Relaxed structures: Fm-3m Pt(100) on Pa-3 CuS2(100)

9 cells of Pt(100) on 2 of CuS2(100), with [01-1] along [011]; the film is strained by −2.4% and −2.4% in the plane and +3.6% along its normal. The learned potential PET-MAD placed the film on the substrate, for up to three pairs of terminations. DFT then relaxed up to 6 Å on each side of the interface, with the rest of the substrate held and the rest of the film rigid, and the same atoms of each slab alone.

The strained slab of Fm-3m Pt(100) alone (Pt54), relaxed in r2SCAN+rVV10:
54
Lattice="5.7607 5.7607 0 -5.7607 5.7607 0 0 0 24" pbc="T T F"
Pt 1.083 1.883 6.948
Pt -0.837 3.803 6.948
Pt 3.004 3.802 6.949
Pt -2.757 5.723 6.948
Pt 1.084 5.722 6.948
Pt 4.924 5.723 6.948
Pt -0.836 7.642 6.948
Pt 3.004 7.644 6.949
Pt 1.083 9.564 6.949
Pt -0.836 1.883 8.951
Pt -2.756 3.803 8.951
Pt 1.085 3.803 8.951
Pt -4.677 5.723 8.951
Pt -0.836 5.723 8.951
Pt 3.005 5.723 8.951
Pt -2.756 7.643 8.951
Pt 1.085 7.643 8.951
Pt -0.836 9.564 8.951
Pt 1.085 1.883 10.979
Pt -0.835 3.803 10.979
Pt 3.005 3.803 10.979
Pt -2.755 5.724 10.979
Pt 1.085 5.723 10.979
Pt 4.926 5.723 10.979
Pt -0.835 7.644 10.979
Pt 3.005 7.644 10.979
Pt 1.085 9.564 10.979
Pt -0.835 1.883 13.011
Pt -2.755 3.803 13.011
Pt 1.086 3.803 13.011
Pt -4.675 5.723 13.011
Pt -0.835 5.723 13.011
Pt 3.006 5.723 13.011
Pt -2.755 7.644 13.011
Pt 1.086 7.644 13.011
Pt -0.835 9.564 13.011
Pt 1.084 1.882 15.043
Pt -0.836 3.802 15.043
Pt 3.004 3.802 15.043
Pt -2.756 5.722 15.043
Pt 1.084 5.722 15.043
Pt 4.925 5.722 15.043
Pt -0.836 7.642 15.043
Pt 3.004 7.642 15.043
Pt 1.084 9.562 15.043
Pt -0.838 1.881 17.024
Pt -2.758 3.802 17.024
Pt 1.083 3.802 17.024
Pt -4.678 5.722 17.024
Pt -0.838 5.722 17.024
Pt 3.003 5.722 17.024
Pt -2.758 7.642 17.024
Pt 1.083 7.642 17.024
Pt -0.838 9.562 17.024
